Relaxed structures: P42/mnm ZnSb2O6(101) on P2/c InTaO4(010)

1 cell of ZnSb2O6(101) on 2 of InTaO4(010), with [010] along [100]; the film is strained by +3.9% and −1.1% in the plane and −1.5% along its normal. The learned potential PET-MAD placed the film on the substrate, for up to three pairs of terminations. DFT then relaxed up to 6 Å on each side of the interface, with the rest of the substrate held and the rest of the film rigid, and the same atoms of each slab alone.

The interface (16 In, 124 O, 20 Sb, 16 Ta and 10 Zn atoms), relaxed in r2SCAN+rVV10:
186
Lattice="4.8373 0 0 0.2394 10.3214 0 0 0 57.6" pbc="T T F"
O 3.59 0.309 6.697
O 1.304 2.278 6.697
O 3.709 5.47 6.697
O 1.424 7.439 6.697
In 4.924 3.875 7.234
In 5.044 9.036 7.234
Ta 2.445 1.293 7.816
Ta 2.565 6.453 7.816
O 3.54 2.853 8.334
O 1.474 4.894 8.335
O 3.66 8.014 8.334
O 1.594 10.054 8.335
O 3.467 0.305 9.483
O 1.427 2.276 9.482
O 3.587 5.466 9.483
O 1.546 7.436 9.482
Ta 2.508 3.87 9.929
Ta 2.628 9.031 9.929
In 0.03 1.29 10.735
In 0.149 6.451 10.735
O 3.743 3.086 11.11
O 1.271 4.654 11.109
O 3.863 8.247 11.11
O 1.391 9.814 11.109
O 3.685 0.511 12.464
O 1.212 2.07 12.464
O 3.805 5.671 12.464
O 1.331 7.23 12.464
In 0.09 3.87 12.805
In 0.21 9.031 12.805
Ta 2.449 1.29 13.664
Ta 2.568 6.451 13.664
O 3.526 2.906 14.077
O 1.491 4.835 14.077
O 3.645 8.067 14.077
O 1.611 9.996 14.077
O 3.466 0.326 15.257
O 1.431 2.255 15.257
O 3.585 5.486 15.257
O 1.551 7.415 15.257
Ta 2.508 3.87 15.669
Ta 2.628 9.031 15.669
In 0.03 1.29 16.529
In 0.15 6.451 16.529
O 3.745 3.091 16.87
O 1.272 4.65 16.87
O 3.865 8.252 16.87
O 1.391 9.811 16.87
O 3.685 0.511 18.245
O 1.212 2.07 18.245
O 3.805 5.671 18.245
O 1.331 7.23 18.245
In 0.09 3.87 18.586
In 0.21 9.031 18.586
Ta 2.449 1.29 19.446
Ta 2.568 6.451 19.446
O 3.526 2.906 19.858
O 1.491 4.835 19.858
O 3.645 8.067 19.858
O 1.611 9.996 19.858
O 3.466 0.326 21.038
O 1.431 2.255 21.038
O 3.585 5.486 21.038
O 1.551 7.415 21.038
Ta 2.508 3.87 21.451
Ta 2.628 9.031 21.451
In 0.03 1.29 22.31
In 0.15 6.451 22.31
O 3.745 3.091 22.651
O 1.272 4.65 22.651
O 3.865 8.252 22.651
O 1.391 9.811 22.651
O 3.677 0.502 24.018
O 1.209 2.067 24.029
O 3.8 5.67 24.011
O 1.326 7.23 24.026
In 0.098 3.878 24.368
In 5.045 9.03 24.365
Ta 2.457 1.3 25.215
Ta 2.567 6.438 25.211
O 3.542 2.885 25.61
O 1.5 4.841 25.635
O 3.622 8.073 25.618
O 1.597 10.005 25.644
O 3.481 0.289 26.808
O 3.62 5.5 26.799
O 1.528 7.428 26.826
O 1.474 2.239 26.863
Ta 2.615 9.025 27.212
Ta 2.554 3.872 27.291
In 4.831 1.35 28.006
In 0.203 6.338 28.042
O 3.806 3.11 28.39
O 3.813 8.147 28.39
O 1.438 4.734 28.472
O 1.421 9.868 28.452
Zn 5.021 8.965 29.71
O 3.87 0.66 29.788
O 0.673 6.987 30.03
O 0.596 4.424 31.398
Sb 3.772 0.979 31.633
O 2.722 2.574 31.589
Sb 1.409 6.212 31.602
O 2.682 7.683 31.634
O 4.932 9.448 31.621
O 0.417 1.655 32.666
Sb 1.435 3.39 32.84
O 4.946 6.805 32.896
O 2.434 5.131 32.965
Sb 3.9 8.473 32.965
O 2.966 10.259 32.958
O 4.792 3.898 34.142
O 0.508 9.111 34.219
Zn 1.313 0.627 34.298
Zn 3.87 5.737 34.299
O 2.34 2.454 34.357
O 2.919 7.594 34.424
O 4.615 1.219 35.522
Sb 3.798 3.026 35.63
O 0.556 6.4 35.551
Sb 1.475 8.184 35.658
O 2.868 4.756 35.827
O 2.457 9.907 35.837
O 0.432 3.675 36.84
O 4.86 8.828 36.844
Sb 3.704 0.241 37.03
Sb 1.411 5.402 37.032
O 2.873 2.045 37.137
O 2.333 7.186 37.145
O 0.346 0.833 38.265
O 4.79 5.993 38.267
Zn 1.349 2.668 38.394
Zn 3.89 7.83 38.391
O 2.353 4.5 38.523
O 2.987 9.665 38.517
O 4.663 3.294 39.649
O 0.608 8.471 39.643
Sb 3.831 5.1 39.757
Sb 1.53 10.255 39.756
O 2.266 1.663 39.947
O 2.916 6.833 39.937
O 4.669 0.584 40.955
O 0.481 5.752 40.95
Sb 3.752 2.318 41.14
Sb 1.459 7.479 41.143
O 2.921 4.122 41.248
O 2.382 9.264 41.255
O 0.395 2.91 42.376
O 4.838 8.07 42.378
Zn 1.397 4.745 42.504
Zn 3.939 9.908 42.502
O 2.796 1.42 42.628
O 2.401 6.577 42.633
O 0.416 0.227 43.754
O 4.711 5.371 43.759
Sb 1.339 2.011 43.866
Sb 3.879 7.177 43.867
O 2.964 8.91 44.048
O 2.314 3.74 44.058
O 4.717 2.661 45.065
O 0.529 7.829 45.061
Sb 3.801 4.395 45.251
Sb 1.507 9.556 45.253
O 2.173 1.016 45.39
O 2.966 6.205 45.365
O 0.477 4.968 46.424
O 4.839 10.097 46.53
Zn 3.73 1.595 46.578
Zn 1.408 6.842 46.609
O 2.877 3.46 46.717
O 2.428 8.676 46.786
O 0.418 2.314 47.754
Sb 1.413 4.052 47.901
O 4.791 7.394 47.947
O 2.385 5.773 48.061
Sb 3.91 9.205 48.101
O 2.749 0.635 48.374
O 4.922 4.777 49.128
O 0.562 9.863 49.233
Sb 1.098 1.312 49.292
Sb 3.727 6.376 49.332
O 2.261 3.034 49.384
O 3.056 8.2 49.595
Zn 3.905 3.61 50.463
O 4.872 1.982 50.717
O 3.258 5.431 50.901

The strained slab of P42/mnm ZnSb2O6(101) alone (60 O, 20 Sb and 10 Zn atoms), relaxed in r2SCAN+rVV10:
90
Lattice="4.8373 0 0 0.2394 10.3214 0 0 0 34.56" pbc="T T F"
O 1.016 7.161 6.826
O 2.451 0.278 7.045
Zn 1.705 8.978 7.29
O 0.576 4.45 8.152
Sb 3.555 0.935 8.441
Sb 1.39 6.222 8.411
O 4.881 9.528 8.376
O 2.82 2.707 8.482
O 2.608 7.818 8.67
O 0.382 1.643 9.341
Sb 1.363 3.386 9.617
O 4.892 6.815 9.679
O 2.362 5.162 9.791
Sb 3.969 8.537 9.862
O 3.05 10.303 9.983
O 4.739 3.909 10.94
O 0.601 9.126 11.034
Zn 1.293 0.681 11.144
Zn 3.836 5.758 11.121
O 2.264 2.498 11.193
O 3.005 7.628 11.331
O 4.594 1.237 12.341
Sb 3.774 3.043 12.449
O 0.579 6.416 12.371
Sb 1.506 8.198 12.507
O 2.868 4.772 12.665
O 2.457 9.923 12.675
O 0.433 3.692 13.678
O 4.861 8.845 13.683
Sb 3.705 0.257 13.868
Sb 1.412 5.418 13.871
O 2.873 2.061 13.975
O 2.334 7.203 13.983
O 0.347 0.85 15.104
O 4.79 6.01 15.106
Zn 1.349 2.684 15.232
Zn 3.891 7.847 15.23
O 2.353 4.516 15.361
O 2.987 9.681 15.356
O 4.664 3.31 16.487
O 0.608 8.488 16.482
Sb 3.832 5.116 16.595
Sb 1.531 10.271 16.594
O 2.266 1.679 16.786
O 2.916 6.849 16.775
O 4.669 0.6 17.793
O 0.481 5.769 17.789
Sb 3.753 2.334 17.979
Sb 1.46 7.495 17.981
O 2.921 4.138 18.086
O 2.382 9.28 18.094
O 0.395 2.927 19.214
O 4.838 8.087 19.216
Zn 1.397 4.761 19.342
Zn 3.939 9.924 19.34
O 2.796 1.437 19.466
O 2.402 6.593 19.471
O 0.417 0.243 20.592
O 4.712 5.388 20.597
Sb 1.339 2.027 20.705
Sb 3.88 7.193 20.706
O 2.314 3.756 20.896
O 2.964 8.926 20.886
O 4.718 2.677 21.904
O 0.529 7.846 21.899
Sb 3.801 4.411 22.089
Sb 1.508 9.573 22.092
O 2.174 1.032 22.228
O 2.967 6.221 22.203
O 0.478 4.984 23.262
Zn 3.73 1.611 23.416
Zn 1.409 6.858 23.447
O 4.84 10.114 23.368
O 2.877 3.476 23.555
O 2.429 8.692 23.624
O 0.418 2.331 24.592
Sb 1.414 4.068 24.739
O 4.792 7.411 24.785
O 2.386 5.79 24.899
Sb 3.91 9.221 24.939
O 2.749 0.651 25.213
O 4.922 4.793 25.966
Sb 1.098 1.328 26.13
O 0.562 9.88 26.071
O 2.262 3.05 26.223
Sb 3.728 6.392 26.171
O 3.056 8.216 26.434
Zn 3.905 3.626 27.301
O 4.873 1.998 27.555
O 3.258 5.447 27.739
